Relaxed structures: Fm-3m ZrO2(110) on Pbcn BiVO4(010)

3 cells of ZrO2(110) on 2 of BiVO4(010), with [001] along [100]; the film is strained by −1.3% and −2.5% in the plane and +1.9% along its normal. The learned potential PET-MAD placed the film on the substrate, for up to three pairs of terminations. DFT then relaxed up to 6 Å on each side of the interface, with the rest of the substrate held and the rest of the film rigid, and the same atoms of each slab alone.

The interface (16 Bi, 130 O, 16 V and 33 Zr atoms), relaxed in r2SCAN+rVV10:
195
Lattice="5.0138 0 0 0 10.5134 0 0 0 56" pbc="T T F"
O 3.266 0.197 6.537
O 1.741 2.43 6.544
O 3.266 5.453 6.537
O 1.741 7.686 6.544
V 2.506 1.311 7.493
Bi 0.001 3.939 7.513
V 2.506 6.568 7.493
Bi 0.001 9.196 7.513
O 1.23 0.415 8.411
O 3.788 2.207 8.406
O 1.23 5.672 8.411
O 3.788 7.463 8.406
O 1.199 3.08 9.257
O 3.816 4.799 9.254
O 1.199 8.337 9.257
O 3.816 10.056 9.254
V 2.506 3.944 10.095
V 2.506 9.201 10.095
Bi 0 1.316 10.204
Bi 0 6.572 10.204
O 3.222 2.84 11.127
O 1.792 5.048 11.129
O 3.222 8.097 11.127
O 1.792 10.305 11.129
O 4.276 0.214 12.484
O 0.737 2.415 12.484
O 4.276 5.47 12.484
O 0.737 7.671 12.484
Bi 2.507 3.942 13.379
Bi 2.507 9.199 13.379
V 0 1.314 13.531
V 0 6.571 13.531
O 1.279 0.438 14.387
O 3.735 2.19 14.387
O 1.279 5.695 14.387
O 3.735 7.447 14.387
O 1.279 3.066 15.196
O 3.735 4.819 15.196
O 1.279 8.323 15.196
O 3.735 10.075 15.196
V 0 3.942 16.052
V 0 9.199 16.052
Bi 2.507 1.314 16.205
Bi 2.507 6.571 16.205
O 4.276 2.842 17.1
O 0.737 5.043 17.1
O 4.276 8.099 17.1
O 0.737 10.3 17.1
O 3.244 0.214 18.446
O 1.769 2.415 18.446
O 3.244 5.47 18.446
O 1.769 7.671 18.446
Bi 0 3.942 19.341
Bi 0 9.199 19.341
V 2.507 1.314 19.494
V 2.507 6.571 19.494
O 1.228 0.438 20.35
O 3.786 2.19 20.35
O 1.228 5.695 20.35
O 3.786 7.447 20.35
O 1.228 3.066 21.159
O 3.786 4.819 21.159
O 1.228 8.323 21.159
O 3.786 10.075 21.159
V 2.507 3.942 22.015
V 2.507 9.199 22.015
Bi 0 1.314 22.167
Bi 0 6.571 22.167
O 3.244 2.842 23.062
O 1.769 5.043 23.062
O 3.244 8.099 23.062
O 1.769 10.3 23.062
O 0.823 2.395 24.395
O 4.293 5.374 24.358
O 4.221 0.309 24.466
O 0.684 7.598 24.468
Bi 2.55 3.836 25.247
V 4.959 6.473 25.45
Bi 2.526 9.287 25.352
V 0.053 1.352 25.489
O 1.279 0.431 26.305
O 3.676 7.381 26.263
O 3.882 2.341 26.354
O 1.27 5.672 26.356
O 3.783 4.953 26.987
O 3.805 9.864 27.116
O 1.312 2.963 27.224
O 1.402 8.437 27.208
V 4.953 3.955 27.861
Bi 2.515 6.565 27.989
V 0.063 9.24 28.045
Bi 2.357 1.584 28.579
O 0.773 4.935 28.921
O 0.49 0.079 29.02
O 3.964 3.213 28.987
O 4.599 7.925 29.024
O 1.313 2.29 30.253
O 3.894 5.741 30.888
Zr 0.137 4.083 31.034
O 1.347 5.907 31.133
O 1.409 9.223 31.126
O 3.934 9.44 31.086
Zr 0.193 0.52 31.214
Zr 0.09 7.583 31.232
O 4.015 2.242 31.293
O 1.483 3.839 32.654
Zr 2.648 5.779 32.661
Zr 2.674 9.316 32.739
O 1.524 0.73 32.757
O 3.865 7.522 32.859
O 4.04 4.189 32.954
O 1.358 7.574 32.976
O 4.039 0.457 33.08
Zr 2.951 2.322 33.059
O 1.771 5.687 34.659
O 1.73 9.416 34.711
Zr 0.346 0.509 34.8
O 1.673 2.308 34.803
O 4.165 2.336 34.757
Zr 0.354 4.109 34.782
Zr 0.343 7.559 34.818
O 4.259 5.846 34.88
O 4.221 9.251 34.851
O 1.582 0.552 36.602
O 4.116 0.552 36.602
Zr 2.849 2.304 36.602
O 1.582 4.056 36.602
O 4.116 4.057 36.602
Zr 2.849 5.809 36.602
O 1.582 7.561 36.602
O 4.116 7.561 36.602
Zr 2.849 9.313 36.602
Zr 0.342 0.552 38.433
O 1.609 2.305 38.433
O 4.088 2.304 38.432
Zr 0.342 4.057 38.433
O 1.609 5.809 38.433
O 4.088 5.808 38.432
Zr 0.342 7.561 38.433
O 1.609 9.313 38.433
O 4.088 9.313 38.432
O 1.582 0.552 40.263
O 4.116 0.552 40.264
Zr 2.849 2.304 40.263
O 1.582 4.056 40.263
O 4.116 4.057 40.264
Zr 2.849 5.809 40.263
O 1.582 7.561 40.263
O 4.116 7.561 40.264
Zr 2.849 9.313 40.263
Zr 0.342 0.552 42.094
O 1.609 2.305 42.094
O 4.088 2.304 42.094
Zr 0.342 4.057 42.094
O 1.609 5.809 42.094
O 4.088 5.808 42.094
Zr 0.342 7.561 42.094
O 1.609 9.313 42.094
O 4.088 9.313 42.094
O 1.582 0.552 43.924
O 4.116 0.552 43.925
Zr 2.849 2.304 43.925
O 1.582 4.056 43.924
O 4.116 4.057 43.925
Zr 2.849 5.809 43.925
O 1.582 7.561 43.924
O 4.116 7.561 43.925
Zr 2.849 9.313 43.925
Zr 0.344 0.553 45.674
O 1.627 2.304 45.747
O 4.112 2.304 45.742
Zr 0.344 4.057 45.674
O 1.627 5.809 45.747
O 4.112 5.809 45.742
Zr 0.344 7.561 45.674
O 1.627 9.313 45.747
O 4.112 9.313 45.742
O 1.567 0.552 47.568
O 4.086 0.552 47.574
O 1.567 4.057 47.568
O 4.086 4.057 47.574
O 1.567 7.561 47.568
O 4.086 7.561 47.574
Zr 2.836 2.304 47.753
Zr 2.836 5.808 47.753
Zr 2.836 9.312 47.753
Zr 0.329 0.549 49.182
Zr 0.329 4.054 49.182
Zr 0.329 7.558 49.182
O 1.566 2.302 49.447
O 1.566 5.806 49.447
O 1.566 9.311 49.447
O 4.131 2.301 49.456
O 4.131 5.805 49.456
O 4.131 9.31 49.456

The strained slab of Fm-3m ZrO2(110) alone (66 O and 33 Zr atoms), relaxed in r2SCAN+rVV10:
99
Lattice="5.0138 0 0 0 10.5134 0 0 0 33.6" pbc="T T F"
O 0.983 2.298 7.286
O 3.893 5.792 7.793
O 3.893 9.318 7.793
O 1.304 5.776 7.891
O 1.305 9.334 7.891
Zr 0.113 0.63 8.068
O 3.722 2.299 8.115
Zr 0.113 3.967 8.068
Zr 0.036 7.555 8.132
Zr 2.607 5.774 9.443
Zr 2.607 9.336 9.443
O 1.428 0.738 9.647
O 1.428 3.858 9.646
O 1.309 7.555 9.73
O 3.81 7.555 9.742
O 3.974 0.419 9.859
O 3.974 4.178 9.859
Zr 2.898 2.298 9.951
O 1.801 5.731 11.517
O 1.801 9.379 11.517
O 4.198 2.298 11.592
Zr 0.371 0.482 11.661
O 1.688 2.299 11.703
Zr 0.371 4.115 11.661
Zr 0.37 7.555 11.691
O 4.302 5.843 11.761
O 4.302 9.267 11.761
O 1.595 0.546 13.46
O 4.13 0.546 13.46
Zr 2.862 2.299 13.46
O 1.595 4.05 13.46
O 4.13 4.051 13.46
Zr 2.862 5.803 13.46
O 1.595 7.555 13.46
O 4.13 7.555 13.46
Zr 2.862 9.307 13.46
Zr 0.355 0.546 15.291
O 1.623 2.299 15.291
O 4.101 2.298 15.291
Zr 0.355 4.051 15.291
O 1.623 5.803 15.291
O 4.101 5.803 15.291
Zr 0.355 7.555 15.291
O 1.623 9.308 15.291
O 4.101 9.307 15.291
O 1.595 0.546 17.121
O 4.13 0.546 17.122
Zr 2.862 2.299 17.122
O 1.595 4.05 17.121
O 4.13 4.051 17.122
Zr 2.862 5.803 17.122
O 1.595 7.555 17.121
O 4.13 7.555 17.122
Zr 2.862 9.307 17.122
Zr 0.355 0.546 18.952
O 1.623 2.299 18.952
O 4.101 2.298 18.952
Zr 0.355 4.051 18.952
O 1.623 5.803 18.952
O 4.101 5.803 18.952
Zr 0.355 7.555 18.952
O 1.623 9.308 18.952
O 4.101 9.307 18.952
O 1.595 0.546 20.783
O 4.13 0.546 20.783
Zr 2.862 2.299 20.783
O 1.595 4.05 20.783
O 4.13 4.051 20.783
Zr 2.862 5.803 20.783
O 1.595 7.555 20.783
O 4.13 7.555 20.783
Zr 2.862 9.307 20.783
Zr 0.357 0.547 22.533
Zr 0.357 4.051 22.533
Zr 0.357 7.556 22.533
O 1.641 2.299 22.605
O 4.126 2.299 22.601
O 1.641 5.803 22.605
O 4.126 5.803 22.601
O 1.641 9.307 22.605
O 4.126 9.308 22.601
O 1.58 0.546 24.427
O 4.099 0.546 24.432
O 1.58 4.051 24.427
O 4.099 4.051 24.432
O 1.58 7.555 24.427
O 4.099 7.555 24.432
Zr 2.849 2.298 24.611
Zr 2.849 5.802 24.611
Zr 2.849 9.307 24.611
Zr 0.342 0.543 26.04
Zr 0.342 4.048 26.04
Zr 0.342 7.552 26.04
O 1.579 2.296 26.305
O 4.144 2.295 26.314
O 1.579 5.8 26.305
O 4.144 5.8 26.314
O 1.579 9.305 26.305
O 4.144 9.304 26.314
